Relaxed structures: amorphous Al39Zr37Hf24 oxide

A learned potential made each cell by melting and quenching, and DFT then relaxed it at 0 K.

A cell of the glass, with its volume free (Al14Hf9O65Zr13), relaxed in r2SCAN+rVV10:
101
Lattice="10.6166 0 0 0 10.6166 0 0 0 10.6166" pbc="T T T"
O 9.975 0.164 0.019
O 4.387 1.593 0.057
O 0.507 6.071 0.14
O 1.277 3.364 0.384
O 3.687 4.222 0.657
O 7.023 1.502 0.757
O 3.946 9.42 0.938
Al 0.786 10.106 0.909
Al 5.572 8.631 1.027
Zr 8.171 10.517 1.016
O 6.052 4.322 1.15
Hf 2.084 5.426 1.183
O 1.687 0.973 1.263
Hf 7.806 3.346 1.481
O 9.861 4.269 1.597
O 5.584 6.92 1.609
Hf 3.72 0.739 1.843
Zr 0.565 2.59 2.162
Al 4.681 3.836 2.242
O 6.618 9.343 2.273
O 9.136 1.927 2.447
O 0.791 9.049 2.355
O 1.982 6.694 2.72
O 3.641 2.493 2.793
O 1.655 4.105 2.824
O 9.245 7.17 2.818
O 9.036 10.081 2.754
Al 9.496 5.485 2.919
O 3.987 5.238 3.121
Al 9.931 8.654 3.235
O 8.042 4.554 3.26
Al 5.195 6.503 3.28
O 2.682 10.483 3.264
O 5.171 0.636 3.453
O 5.865 3.228 3.509
Hf 2.5 8.478 3.581
O 4.509 8.108 3.748
O 0.607 1.52 4.018
Hf 5.973 9.567 4.158
Zr 9.275 0.895 4.321
O 10.594 5.271 4.265
Al 4.678 2.107 4.367
Zr 2.133 5.26 4.473
O 6.075 5.894 4.667
Al 1.936 0.619 4.76
O 10.16 9.44 4.894
Hf 7.108 4.078 4.989
O 7.615 10.425 4.995
O 8.16 2.314 5.247
O 2.069 7.2 5.205
O 6.931 8.139 5.311
O 2.4 9.582 5.319
O 3.228 1.658 5.375
O 5.676 2.679 5.92
Al 10.174 5.588 5.947
O 3.66 4.744 6.082
Al 6.209 6.751 6.248
O 10.069 7.321 6.194
O 5.169 10.509 6.157
O 8.664 4.818 6.33
Zr 8.618 8.878 6.33
O 1.157 4.985 6.371
O 1.148 0.526 6.623
Zr 1.161 8.609 6.581
Zr 7.052 1.102 6.713
O 9.045 0.451 6.888
O 6.342 4.945 6.982
Al 4.865 3.838 7.133
O 4.971 7.583 7.22
Zr 3.157 0.705 7.305
O 7.718 7.15 7.392
Al 5.232 9.299 7.418
Zr 2.595 5.537 7.692
O 7.031 9.524 7.726
O 2.779 9.284 7.804
O 3.977 2.452 7.939
Al 7.931 5.42 7.92
O 10.24 9.109 8.011
O 1.576 7.218 8.199
Zr 10.567 0.752 8.354
O 6.639 1.593 8.531
O 10.102 2.574 8.646
O 4.33 4.716 8.727
O 9.584 5.753 8.683
O 1.71 4.268 8.848
O 4.638 10.271 8.836
O 1.969 1.218 8.986
Hf 7.164 8.027 9.198
O 6.94 5.955 9.415
Zr 10.507 7.501 9.483
Hf 2.989 2.901 9.702
Hf 3.246 8.588 9.69
Al 5.808 0.797 9.865
Zr 10.234 4.176 9.9
O 5.284 7.83 9.96
O 8.333 3.748 10.267
O 8.782 8.234 10.298
O 1.367 8.941 10.325
Zr 5.185 5.677 10.435
O 3.184 6.638 10.444
O 6.614 9.801 10.435

A cell of the glass, with its volume free (Al14Hf8O63Zr13), relaxed in r2SCAN+rVV10:
98
Lattice="10.4855 0 0 0 10.4855 0 0 0 10.4855" pbc="T T T"
O 1.247 4.353 0.037
O 1.169 8.016 0.298
Al 8.49 1.189 0.457
O 10.256 1.409 0.479
O 9.481 6.36 0.467
O 3.922 6.6 0.478
O 2.366 1.664 0.647
Al 10.433 3.231 0.621
O 4.933 8.984 0.791
Zr 4.079 0.326 1.002
O 8.742 3.739 1.035
O 6.824 7.338 1.336
Hf 7.843 5.491 1.396
Al 4.81 3.781 1.542
O 5.215 2.105 1.735
O 9.886 9.326 1.65
O 2.321 10.134 1.947
O 7.96 1.027 2.105
Al 3.349 6.25 2.069
O 0.641 2.984 2.299
O 6.187 4.6 2.311
Al 1.589 1.389 2.405
Zr 1.149 8.453 2.356
O 1.69 6.353 2.642
O 3.671 4.608 2.683
Zr 5.773 8.419 2.71
Al 6.34 1.261 2.838
O 5.197 10.399 2.792
O 4.258 7.117 3.342
Hf 9.145 10.258 3.307
O 7.505 9.135 3.386
Zr 1.496 4.349 3.5
O 0.596 0.41 3.649
O 2.655 2.185 3.57
O 10.178 8.216 3.81
O 6.854 6.788 3.959
Zr 5.519 5.226 4.174
O 7.003 1.578 4.393
O 10.253 4.854 4.391
O 2.062 8.752 4.401
O 7.238 4.492 5.023
O 4.955 3.294 5.1
O 5.509 8.753 5.226
Al 1.556 10.439 5.194
Al 0.512 7.792 5.341
Zr 7.476 8.301 5.305
O 8.847 10.035 5.269
O 2.336 4.145 5.374
Hf 3.216 2.302 5.478
Zr 3.641 8.002 5.501
O 3.292 0.165 5.703
Zr 8.991 5.084 5.89
O 4.54 6.062 5.881
O 1.093 1.599 5.992
Zr 6.703 2.617 5.983
O 1.828 6.745 5.965
O 9.402 7.144 6.048
O 0.681 9.316 6.446
O 8.62 3.201 6.733
Al 2.123 5.207 6.824
O 7.036 6.768 6.772
Al 9.593 9.983 6.846
O 6.099 0.985 7.16
O 0.485 4.566 7.22
Al 5.655 5.754 7.244
Hf 10.465 2.503 7.435
O 3.291 8.614 7.41
O 8.193 9.042 7.393
O 3.627 1.962 7.453
O 6.235 4.117 7.627
O 9.166 0.929 7.715
Zr 4.18 0.006 7.842
Al 8.47 7.249 7.841
O 3.18 4.43 8.076
O 8.745 5.48 8.128
Hf 7.296 0.107 8.531
O 4.904 6.451 8.647
O 10.193 7.504 8.566
O 5.692 9.335 8.732
O 1.327 1.913 8.784
O 2.025 6.393 8.784
Hf 1.634 8.422 8.771
Zr 7.693 3.884 9.065
Zr 3.186 2.703 9.287
O 9.757 3.473 9.262
Zr 0.138 5.494 9.287
O 0.149 9.819 9.263
O 7.73 7.669 9.413
O 2.66 10.094 9.434
Al 3.554 5.599 9.488
O 4.594 1.208 9.666
O 7.478 1.909 9.655
Al 1.15 0.639 10.006
Hf 5.818 7.635 10.023
O 6.826 5.235 10.232
O 8.123 10.048 10.316
O 4.175 4.094 10.426
Hf 9.451 8.432 10.373

A cell of the glass, with its volume free (Al14Hf9O65Zr13), relaxed in r2SCAN+rVV10:
101
Lattice="10.4991 0 0 0 10.4991 0 0 0 10.4991" pbc="T T T"
Al 4.102 4.234 0.11
O 7.731 6.085 0.109
O 4.091 1.74 0.18
O 4.209 9.435 0.153
O 6.243 7.924 0.344
O 0.008 6.081 0.437
O 9.272 8.776 0.526
Al 5.976 6.174 0.646
O 6.939 10.221 0.55
Zr 6.145 1.733 0.842
O 0.204 3.525 0.915
Hf 9.058 4.805 0.955
O 2.519 7.079 1.101
O 1.384 9.641 1.074
Al 8.616 0.035 1.222
Hf 3.023 0.35 1.245
Zr 0.509 7.806 1.508
Al 5.695 9.188 1.53
O 3.273 4.097 1.685
O 5.08 0.298 2.068
O 7.908 1.573 2.103
O 5.592 5.869 2.356
Zr 1.339 3.787 2.551
O 4.591 8.261 2.619
O 5.613 2.69 2.654
O 8.341 4.378 2.731
Al 3.171 7.327 2.705
O 9.48 10.012 2.794
O 9.392 7.202 2.885
O 6.957 8.716 2.863
O 2.957 1.085 3.121
O 1.609 7.935 3.304
O 0.569 2.112 3.354
O 0.327 5.264 3.398
Al 4.742 1.268 3.504
Zr 4.383 4.336 3.522
Al 5.944 7.33 3.541
Al 8.574 8.614 3.516
Hf 7.532 2.828 3.811
Al 10.06 0.787 3.865
Al 8.951 5.66 3.96
O 3.411 6.129 3.959
O 2.464 3.802 4.223
O 7.311 6.42 4.323
O 5.992 0.654 4.641
O 6.085 4.107 4.575
O 4.243 2.398 4.801
O 8.737 1.441 4.875
Zr 1.258 6.692 4.951
Hf 2.131 1.972 5.05
O 5.455 8.233 5.14
O 8.498 4.12 5.212
O 8.294 9.111 5.192
O 0.66 0.341 5.252
Al 6.588 9.603 5.336
O 9.703 6.208 5.529
O 0.379 8.268 5.811
O 3.186 0.31 5.89
O 0.387 2.791 6.095
Zr 6.815 5.3 6.118
O 2.854 7.809 6.152
O 1.488 5.196 6.36
Hf 5.003 1.413 6.454
O 4.711 5.753 6.647
Al 4.597 7.565 6.555
Zr 1.807 9.478 6.59
Hf 9.801 1.185 6.712
Zr 9.941 4.532 6.844
O 7.157 7.128 6.827
O 6.397 10.324 6.948
O 3.006 2.657 6.968
Zr 8.968 7.968 6.964
O 5.865 3.131 7.119
Zr 3.099 4.73 7.423
O 7.98 4.77 7.703
O 10.074 9.789 7.676
O 8.919 2.417 7.968
O 9.917 6.589 8.045
O 0.824 1.357 8.236
O 4.709 8.246 8.206
O 4.466 0.679 8.261
O 2.283 9.751 8.587
Zr 7.077 3.262 8.745
O 2.361 6.179 8.675
O 7.783 8.716 8.733
O 0.338 4.325 8.772
Hf 2.891 1.682 8.851
Zr 5.995 9.795 8.938
O 3.204 3.686 9.217
Al 0.632 6.164 9.228
O 6.644 1.387 9.32
Hf 0.493 9.974 9.634
Hf 10.319 2.53 9.701
Zr 3.208 7.765 9.744
O 1.008 7.955 9.753
O 4.496 5.96 10.217
O 8.476 3.342 10.306
Al 7.945 7.864 10.258
O 9.565 0.761 10.418
O 1.631 1.337 10.476
O 5.856 3.772 10.489

A cell of the glass, with its volume free (Al14Hf8O65Zr14), relaxed in r2SCAN+rVV10:
101
Lattice="10.535 0 0 0 10.535 0 0 0 10.535" pbc="T T T"
O 2.598 7.748 0.012
O 1.258 10.405 0.12
O 6.857 9.856 0.244
O 8.058 1.675 0.275
O 5.291 5.375 0.364
O 8.046 6.811 0.372
O 9.407 9.171 0.881
O 0.256 7.116 0.974
O 0.14 2.012 1.06
O 2.17 5.327 1.14
O 7.415 4.424 1.156
O 4.363 9.86 1.317
O 10.245 4.649 1.439
O 2.84 2.044 1.508
Zr 8.942 2.999 1.546
Al 1.989 7.023 1.521
Zr 2.593 0.118 1.644
Zr 8.004 0.015 1.813
Hf 1.551 3.491 1.934
Al 5.857 4.972 2.054
Zr 8.699 6.003 2.186
Al 10.356 8.549 2.325
O 6.123 0.915 2.354
O 1.655 8.459 2.569
O 6.751 6.381 2.917
O 8.553 1.647 2.951
O 4.392 5.655 2.966
Al 5.405 9.878 2.991
O 7.103 9.181 3.053
O 9.429 7.428 3.344
O 9.736 9.906 3.324
O 5.961 3.694 3.366
O 8.652 4.344 3.407
O 4.376 8.461 3.474
O 0.513 2.628 3.596
O 2.201 4.36 3.713
Al 5.28 7.004 3.744
O 2.534 10.531 3.667
Al 5.687 1.891 3.758
O 4.005 2.413 4.233
Al 2.732 8.781 4.259
Zr 9.955 1.131 4.416
O 5.139 0.273 4.545
Hf 4.098 4.378 4.543
Hf 8.358 8.553 4.755
O 2.217 7.302 4.978
O 6.935 1.932 5.099
Zr 7.606 3.827 5.056
Zr 0.855 3.98 5.255
O 10.349 5.625 5.32
Hf 3.149 0.972 5.423
O 4.898 6.534 5.428
O 6.46 8.86 5.525
O 0.785 0.371 5.713
O 7.761 6.776 5.712
O 8.598 10.457 5.683
O 9.479 2.721 5.76
O 5.668 4.051 5.962
O 3.136 9.528 5.967
O 2.102 2.538 6.222
O 2.862 4.908 6.234
Al 3.225 6.632 6.171
Hf 6.495 0.251 6.332
O 9.75 8.27 6.311
O 4.651 0.994 6.932
O 8.142 4.555 6.915
Zr 9.511 6.286 6.963
Zr 6.24 7.419 7.014
Zr 10.161 10.144 7.189
O 0.287 4.247 7.498
O 3.741 7.486 7.65
Al 5.59 3.965 7.689
Al 2.997 9.111 7.671
O 7.652 1.34 7.826
Hf 9.114 3.028 7.915
O 6.695 9.252 7.927
Zr 2.265 3.551 8.083
O 1.286 9.232 8.077
O 4.232 3.125 8.327
O 5.539 5.638 8.281
O 7.772 6.841 8.35
O 10.285 1.435 8.512
Al 4.061 1.253 8.618
O 2.353 1.578 8.85
O 0.01 6.826 8.803
O 6.835 3.399 8.9
O 9.361 9.313 8.902
O 3.837 9.947 8.935
O 2.421 5.422 8.987
Al 6.947 1.675 9.457
O 9.162 4.39 9.543
Zr 4.03 6.498 9.695
Hf 7.728 8.464 9.704
O 5.377 1.058 9.767
Zr 7.167 5.297 9.764
O 5.509 7.959 9.837
Al 0.89 1.573 9.937
Zr 0.473 8.62 9.899
O 1.223 3.415 9.968
Hf 0.528 5.304 10.055
Al 5.121 9.762 10.191

A cell of the glass, with its volume free (Al14Hf9O65Zr13), relaxed in r2SCAN+rVV10:
101
Lattice="10.7224 0 0 0 10.7224 0 0 0 10.7224" pbc="T T T"
O 7.024 2.353 0.019
O 10.05 6.46 0.075
O 2.275 0.713 0.176
Hf 0.056 4.486 0.273
Zr 6.031 9.296 0.423
Al 0.496 7.761 0.549
O 10.035 9.102 0.497
Zr 8.943 1.757 0.615
O 0.175 2.52 0.612
O 7.967 10.521 0.604
O 5.216 0.415 0.91
O 1.937 4.721 0.987
O 4.744 7.607 0.973
Al 3.475 3.849 1.056
Al 6.978 3.773 1.133
Zr 1.516 1.36 1.836
O 7.501 5.512 1.838
O 1.404 7.265 1.93
O 4.129 5.115 2.12
O 7.17 8.439 2.125
O 10.056 0.763 2.168
O 5.678 3.098 2.195
O 8.447 3.22 2.189
O 3.142 2.556 2.284
O 10.458 4.961 2.275
Hf 5.634 6.34 2.291
Zr 8.824 9.734 2.3
Al 1.357 5.669 2.634
Zr 5.728 1.126 2.835
O 7.681 0.81 2.951
Al 8.859 5.075 3.002
O 1.927 10.657 3.33
O 10.417 8.968 3.372
O 4.725 10.268 3.481
O 8.786 6.813 3.565
O 0.502 2.439 3.79
Zr 9.205 2.109 3.851
Zr 4.323 3.77 3.889
O 2.28 4.574 3.883
O 5.617 7.568 3.872
O 5.825 5.105 4.021
Al 7.361 7.873 4.022
O 0.772 6.427 4.286
Al 10.184 7.531 4.336
Al 0.498 10.241 4.266
O 8.809 4.148 4.542
O 7.922 9.446 4.456
O 5.422 2.154 4.644
Zr 3.325 9.455 4.571
O 9.884 0.421 4.891
Al 1.599 3.195 4.882
O 3.439 7.458 5.044
O 3.066 2.381 5.367
O 8.083 1.937 5.636
Zr 2.167 5.99 5.632
Hf 5.342 6.424 5.631
O 7.322 7.02 5.626
O 1.384 9.433 5.557
O 3.907 4.954 5.869
O 9.843 7.952 6
Hf 8.203 10.588 6.062
O 1.092 4.196 6.238
O 4.004 10.265 6.249
Hf 8.078 3.84 6.362
Zr 4.608 1.581 6.508
O 6.298 0.399 6.658
O 6.361 4.794 6.768
O 9.368 5.321 7.072
O 5.209 7.63 7.224
Hf 8.404 7.165 7.275
O 1.597 6.891 7.391
Zr 0.587 8.818 7.377
O 9.797 10.524 7.447
O 7.591 9.105 7.539
O 9.598 2.887 7.576
Al 10.716 4.267 7.577
Zr 5.413 9.511 7.801
Al 10.339 1.375 8.148
O 5.57 2.788 8.107
O 1.273 1.752 8.306
O 4.012 0.738 8.53
O 9.769 8.081 8.607
O 1.67 9.787 8.603
O 7.325 5.995 8.686
Zr 5.488 4.765 8.78
Al 1.988 6.137 8.935
O 0.845 4.803 9.035
Al 2.293 0.604 9.134
O 3.774 5.979 9.215
O 6.504 10.524 9.371
Hf 8.722 9.661 9.502
O 9.453 0.912 9.597
O 4.566 8.886 9.612
Hf 5.337 1.58 9.914
O 1.907 7.456 10.108
O 7.489 8.124 10.228
O 4.252 3.282 10.305
Al 3.695 7.522 10.271
Hf 8.063 6.144 10.524
O 8.803 4.173 10.55
O 6.19 5.028 10.69

A cell of the glass, with its volume free (Al14Hf9O65Zr13), relaxed in r2SCAN+rVV10:
101
Lattice="10.4969 0 0 0 10.4969 0 0 0 10.4969" pbc="T T T"
O 6.198 4.875 0.007
O 5.284 10.185 0.119
O 1.956 9.134 0.163
O 7.598 9.233 0.332
O 1.288 3.334 0.485
O 2.355 5.828 0.472
Al 9.094 10.24 0.775
O 0.387 0.708 0.854
O 4.74 7.538 0.994
O 4.967 1.934 1.432
Al 8.157 2.208 1.537
Zr 5.176 3.969 1.569
O 7.93 6.479 1.638
Zr 6.09 8.851 1.611
Al 9.513 7.33 1.661
O 2.643 1 1.788
O 9.743 2.922 1.751
O 9.932 9.017 1.9
Zr 1.44 9.755 2.083
O 8.256 0.588 2.226
Hf 1.207 2.436 2.33
O 6.978 3.2 2.285
O 3.161 4.021 2.327
Hf 1.905 5.796 2.389
O 2.041 7.838 2.577
O 10.453 6.303 2.724
O 5.492 10.127 3.047
Zr 4.175 1.124 3.185
O 5.747 5.358 3.249
O 7.044 8.088 3.31
Al 7.34 6.328 3.405
O 0.31 0.802 3.495
O 1.09 4.222 3.601
Al 9.037 0.636 3.777
O 8.348 4.915 3.886
O 3.233 6.04 3.91
O 2.749 10.024 3.863
O 4.895 2.954 3.967
O 2.436 2.048 4.127
Zr 6.868 3.609 4.402
Hf 3.146 3.958 4.536
O 8.475 2.128 4.619
O 4.662 8.03 4.575
Zr 10.183 5.44 4.679
Al 4.949 6.272 4.719
Hf 2.549 8.051 4.652
O 8.479 9.861 4.837
Hf 6.312 9.281 4.869
Al 1.518 0.56 4.97
O 9.07 7.129 5.095
O 0.805 9.267 5.121
O 6.651 6.228 5.309
O 5.79 0.62 5.439
O 1.249 6.49 5.523
Al 9.682 8.744 5.511
Al 9.457 2.437 6.049
O 4.182 5.224 5.993
O 0.441 1.568 6.114
O 1.959 3.883 6.13
O 2.731 0.667 6.35
O 6.377 3.339 6.301
O 9.602 4.185 6.251
O 3.051 8.006 6.581
O 6.48 8.574 6.765
Zr 7.712 6.935 6.949
Hf 6.265 1.53 7.185
Zr 2.445 5.742 7.201
O 9.233 8.518 7.184
Hf 1.987 2.328 7.508
O 8.541 2.349 7.569
Hf 3.158 9.687 7.625
O 4.028 2.78 7.659
Al 8.889 4.281 7.919
O 7.221 5.019 8.019
O 9.373 6.113 8.048
O 7.537 0.168 8.122
O 4.943 0.263 8.115
O 1.266 9.562 8.209
O 1.712 4.17 8.502
Zr 5.289 4.251 8.464
O 1.651 6.991 8.644
O 3.908 5.737 8.749
Zr 10.397 7.956 8.734
Al 8.988 0.976 8.754
O 4.353 8.459 8.821
O 0.214 1.749 8.917
O 7.162 7.379 8.986
Zr 6.318 9.253 8.967
O 6.093 2.417 9.109
O 2.634 0.974 9.181
O 9.763 9.916 9.57
Al 1.056 0.142 9.688
O 9.184 4.113 9.686
Hf 4.497 1.444 9.938
Al 2.43 4.313 10.078
Zr 7.98 5.848 10.075
Zr 3.247 7.518 10.144
O 4.003 3.54 10.235
O 8.58 1.57 10.413
Al 10.163 2.782 10.417
O 9.755 7.047 10.457
